Relaxed structures: Mg2Zn3S4Se

Films of Mg2Zn3S4Se with (100) faces were cut to different thicknesses. Each has the bulk's composition, and bare surfaces. Indices refer to the conventional cell of the ordered crystal (I-4m2). The in-plane lattice was held at the bulk's, and all atoms relaxed.

Mg2Zn3S4Se (I-4m2), relaxed in HSE06:
{"group": "I-4m2", "cell": {"a": 3.933, "c": 28.012}, "sites": [["Mg", "4e", 0, 0, 0.1928], ["S", "4f", 0, 0.5, 0.0469], ["S", "4f", 0, 0.5, 0.6411], ["Se", "2c", 0, 0.5, 0.25], ["Zn", "2a", 0, 0, 0], ["Zn", "4e", 0, 0, 0.4061]]}

The (100) surface of Mg2Zn3S4Se (I-4m2), 3.9 Å film, relaxed in HSE06:
20
Lattice="3.9328 0 0 0 28.0122 0 0 0 14.9467" pbc="T T F"
Se 0 6.964 6.109
S 0 18.35 6.094
S 0 1.814 6.535
S 0 24.048 6.532
S 0 12.928 6.582
Mg 1.966 8.161 6.972
Mg 1.966 19.237 7.05
Zn 1.966 13.884 7.247
Zn 1.966 25.032 7.151
Zn 1.966 2.639 7.387
Zn 0 16.645 7.56
Zn 0 27.89 7.7
Zn 0 11.026 7.796
Mg 0 5.231 7.897
Mg 0 22.167 7.975
S 1.966 10.042 8.415
S 1.966 15.82 8.412
S 1.966 26.934 8.365
Se 1.966 20.97 8.838
S 1.966 4.344 8.853

The (100) surface of Mg2Zn3S4Se (I-4m2), 3.9 Å film, relaxed in PBEsol:
20
Lattice="3.8934 0 0 0 27.8427 0 0 0 14.9467" pbc="T T F"
Se 0 6.914 6.127
S 0 18.156 6.079
S 0 1.817 6.453
S 0 23.955 6.501
S 0 12.897 6.616
Mg 1.947 8.114 7.04
Mg 1.947 19.044 7.088
Zn 1.947 24.92 7.144
Zn 1.947 13.834 7.307
Zn 1.947 2.601 7.351
Zn 0 16.522 7.595
Zn 0 27.756 7.64
Zn 0 10.999 7.803
Mg 0 5.123 7.859
Mg 0 22.036 7.906
S 1.947 26.819 8.331
S 1.947 10.033 8.446
S 1.947 15.738 8.494
Se 1.947 20.836 8.819
S 1.947 4.234 8.868

The (100) surface of Mg2Zn3S4Se (I-4m2), 3.9 Å film, relaxed in r2SCAN:
20
Lattice="3.9164 0 0 0 27.8931 0 0 0 14.9467" pbc="T T F"
S 0 18.026 6.059
S 0 1.79 6.343
Se 0 6.868 6.301
S 0 13.043 6.503
S 0 24.107 6.648
Mg 1.958 18.987 6.959
Mg 1.958 8.121 7.086
Zn 1.958 2.554 7.25
Zn 1.958 13.93 7.257
Zn 1.958 25.067 7.282
Zn 0 11.121 7.665
Zn 0 16.501 7.696
Zn 0 27.877 7.689
Mg 0 22.068 7.861
Mg 0 5.04 7.987
S 1.958 10.16 8.299
S 1.958 26.989 8.443
S 1.958 15.737 8.604
Se 1.958 20.814 8.645
S 1.958 4.079 8.888

The (100) surface of Mg2Zn3S4Se (I-4m2), 5.8 Å film, relaxed in HSE06:
30
Lattice="3.9328 0 0 0 28.0122 0 0 0 16.8935" pbc="T T F"
Se 0 7.025 6.239
S 0 1.425 6.427
S 0 12.688 6.417
S 0 17.976 6.402
S 0 24.102 6.404
Mg 1.966 8.409 6.731
Mg 1.966 19.211 6.732
Zn 1.966 2.497 6.877
Zn 1.966 13.759 6.865
Zn 1.966 25.167 6.865
Zn 0 0.209 8.447
S 1.966 4.199 8.447
Mg 0 5.692 8.447
S 1.966 10.126 8.447
Zn 0 11.478 8.447
S 1.966 15.448 8.447
Zn 0 16.812 8.447
Se 1.966 21.095 8.447
Mg 0 22.734 8.447
S 1.966 26.863 8.447
Zn 1.966 2.497 10.016
Zn 1.966 13.759 10.028
Zn 1.966 25.167 10.029
Mg 1.966 8.409 10.163
Mg 1.966 19.211 10.162
S 0 1.425 10.466
S 0 12.688 10.476
S 0 17.976 10.491
S 0 24.102 10.49
Se 0 7.025 10.654

The (100) surface of Mg2Zn3S4Se (I-4m2), 5.8 Å film, relaxed in PBEsol:
30
Lattice="3.8934 0 0 0 27.8427 0 0 0 16.8935" pbc="T T F"
Se 0 6.976 6.227
S 0 1.397 6.432
S 0 12.613 6.422
S 0 17.809 6.399
S 0 23.985 6.399
Mg 1.947 8.381 6.745
Mg 1.947 19.071 6.753
Zn 1.947 2.45 6.926
Zn 1.947 13.664 6.912
Zn 1.947 25.023 6.914
Zn 0 0.227 8.447
S 1.947 4.16 8.447
Mg 0 5.675 8.447
S 1.947 10.114 8.447
Zn 0 11.447 8.447
S 1.947 15.361 8.447
Zn 0 16.708 8.447
Se 1.947 20.971 8.447
Mg 0 22.628 8.447
S 1.947 26.729 8.447
Zn 1.947 2.45 9.968
Zn 1.947 13.664 9.982
Zn 1.947 25.023 9.979
Mg 1.947 8.381 10.148
Mg 1.947 19.071 10.141
S 0 1.397 10.462
S 0 12.613 10.471
S 0 17.809 10.495
S 0 23.985 10.495
Se 0 6.976 10.666

The (100) surface of Mg2Zn3S4Se (I-4m2), 5.8 Å film, relaxed in r2SCAN:
30
Lattice="3.9164 0 0 0 27.8931 0 0 0 16.8935" pbc="T T F"
Se 0 7.001 6.24
S 0 1.413 6.431
S 0 12.637 6.42
S 0 17.87 6.403
S 0 24.018 6.408
Mg 1.958 8.392 6.723
Mg 1.958 19.116 6.733
Zn 1.958 2.469 6.902
Zn 1.958 13.69 6.888
Zn 1.958 25.066 6.891
Zn 0 0.218 8.447
S 1.958 4.173 8.447
Mg 0 5.673 8.447
S 1.958 10.105 8.447
Zn 0 11.446 8.447
S 1.958 15.379 8.447
Zn 0 16.732 8.447
Se 1.958 21 8.447
Mg 0 22.642 8.447
S 1.958 26.765 8.447
Zn 1.958 2.469 9.991
Zn 1.958 13.69 10.006
Zn 1.958 25.066 10.002
Mg 1.958 8.392 10.171
Mg 1.958 19.116 10.161
S 0 1.413 10.463
S 0 12.637 10.473
S 0 17.87 10.49
S 0 24.018 10.485
Se 0 7.001 10.653

The (100) surface of Mg2Zn3S4Se (I-4m2), 7.8 Å film, relaxed in HSE06:
40
Lattice="3.9328 0 0 0 28.0122 0 0 0 18.8402" pbc="T T F"
S 0 24.184 6.105
S 0 17.817 6.258
S 0 1.578 6.393
Se 0 7.086 6.351
S 0 12.564 6.603
Mg 1.966 19.028 6.703
Zn 1.966 25.185 6.695
Zn 1.966 2.561 7.021
Mg 1.966 8.388 7.056
Zn 1.966 13.622 7.096
Mg 0 22.674 8.001
Zn 0 0.154 8.22
Se 1.966 21.063 8.198
Zn 0 16.704 8.278
S 1.966 26.835 8.3
Mg 0 5.632 8.42
S 1.966 15.392 8.55
S 1.966 4.181 8.649
Zn 0 11.399 8.614
S 1.966 10.07 8.781
S 0 24.076 10.059
S 0 18.187 10.191
Zn 1.966 25.405 10.226
S 0 1.386 10.29
Mg 1.966 19.639 10.421
S 0 12.829 10.54
Zn 1.966 2.698 10.562
Se 0 7.057 10.642
Zn 1.966 14.16 10.62
Mg 1.966 8.667 10.84
Zn 0 27.628 11.744
Zn 0 16.567 11.819
Mg 0 22.394 11.784
Mg 0 5.021 12.138
Zn 0 11.179 12.145
S 1.966 26.571 12.237
S 1.966 15.584 12.448
Se 1.966 21.092 12.489
S 1.966 3.81 12.582
S 1.966 10.177 12.735

The (100) surface of Mg2Zn3S4Se (I-4m2), 7.8 Å film, relaxed in PBEsol:
40
Lattice="3.8934 0 0 0 27.8427 0 0 0 18.8402" pbc="T T F"
S 0 24.083 6.098
Se 0 7.042 6.337
S 0 17.648 6.259
S 0 1.566 6.416
S 0 12.477 6.624
Zn 1.947 25.049 6.741
Mg 1.947 18.869 6.775
Zn 1.947 2.517 7.09
Mg 1.947 8.35 7.1
Zn 1.947 13.515 7.151
Mg 0 22.565 7.988
Zn 0 0.168 8.236
Se 1.947 20.943 8.22
Zn 0 16.58 8.275
S 1.947 26.698 8.31
Mg 0 5.601 8.406
Zn 0 11.359 8.637
S 1.947 15.291 8.559
S 1.947 4.134 8.687
S 1.947 10.052 8.807
S 0 23.973 10.034
S 0 18.055 10.154
Zn 1.947 25.281 10.203
S 0 1.37 10.281
Mg 1.947 19.522 10.434
S 0 12.777 10.53
Zn 1.947 2.659 10.566
Se 0 7.021 10.62
Zn 1.947 14.089 10.604
Mg 1.947 8.644 10.852
Mg 0 22.271 11.741
Zn 0 27.436 11.689
Zn 0 16.438 11.751
Mg 0 4.948 12.065
Zn 0 11.128 12.099
S 1.947 26.399 12.216
S 1.947 15.487 12.424
Se 1.947 20.963 12.503
S 1.947 3.726 12.581
S 1.947 10.161 12.743

The (100) surface of Mg2Zn3S4Se (I-4m2), 7.8 Å film, relaxed in r2SCAN:
40
Lattice="3.9164 0 0 0 27.8931 0 0 0 18.8402" pbc="T T F"
S 0 24.108 6.109
S 0 17.701 6.259
S 0 1.57 6.404
Se 0 7.062 6.359
S 0 12.508 6.616
Mg 1.958 18.922 6.709
Zn 1.958 25.088 6.717
Mg 1.958 8.378 7.046
Zn 1.958 2.532 7.051
Zn 1.958 13.55 7.124
Mg 0 22.585 7.997
Zn 0 0.161 8.228
Se 1.958 20.97 8.186
Zn 0 16.621 8.281
S 1.958 26.735 8.304
Mg 0 5.611 8.426
Zn 0 11.365 8.628
S 1.958 15.321 8.554
S 1.958 4.151 8.661
S 1.958 10.045 8.789
S 0 23.992 10.052
S 0 18.097 10.179
Zn 1.958 25.312 10.212
S 0 1.374 10.286
Mg 1.958 19.558 10.414
S 0 12.789 10.537
Zn 1.958 2.675 10.559
Zn 1.958 14.107 10.612
Se 0 7.023 10.654
Mg 1.958 8.638 10.843
Zn 0 27.496 11.716
Zn 0 16.478 11.789
Mg 0 22.325 11.794
Mg 0 4.976 12.131
Zn 0 11.141 12.123
S 1.958 26.455 12.224
S 1.958 15.516 12.436
Se 1.958 21.008 12.482
S 1.958 3.755 12.581
S 1.958 10.161 12.731
